Relaxed structures from a DFT study of the aqueous cleavage of the Si-Cl bond of SiH2(SiH3)-Cl (a cluster model of silicon after a halogen's etch) by OH⁻; 3 further explicit waters

They can include metastable forms and fragments. Learned potentials proposed many of the starting structures.

The reactants' complex (1 Cl, 12 H, 4 O and 2 Si atoms, charge -1, singlet), relaxed in B3LYP-D4 in a continuum of water:
19
pbc="F F F"
Si -0.176 -0.893 2.233
Si -1.219 0.789 0.976
Cl -2.646 1.645 2.29
O -0.378 1.818 -2.599
O 0.805 -0.254 -1.529
O 2.539 0.774 0.135
O -0.746 -2.297 -1.021
H -1.184 -1.938 2.553
H 0.288 -0.279 3.505
H 0.979 -1.506 1.539
H -2.004 0.309 -0.18
H -0.335 1.906 0.583
H -0.244 2.545 -1.974
H 1.357 -0.583 -2.253
H 1.861 0.349 -0.495
H 2.833 0.051 0.707
H -1.653 -1.968 -1.092
H -0.159 -1.487 -1.212
H 0.082 1.018 -2.167

The products' complex (1 Cl, 12 H, 4 O and 2 Si atoms, charge -1, singlet), relaxed in B3LYP-D4 in a continuum of water:
19
pbc="F F F"
Si 2.479 0.035 -0.776
Si 1.738 0.866 1.296
Cl -1.707 2.023 -0.483
O -1.176 -0.716 -1.959
O 0.111 0.599 1.527
O -0.994 -1.858 0.592
O -3.431 -0.355 0.879
H 1.782 0.709 -1.904
H 3.942 0.271 -0.921
H 2.226 -1.427 -0.877
H 2.422 0.157 2.406
H 2.049 2.318 1.399
H -0.388 -0.644 -2.518
H -0.5 1.086 0.911
H -0.538 -1.118 1.044
H -1.312 0.191 -1.597
H -0.981 -1.581 -0.352
H -2.693 -1 0.856
H -3.03 0.444 0.478
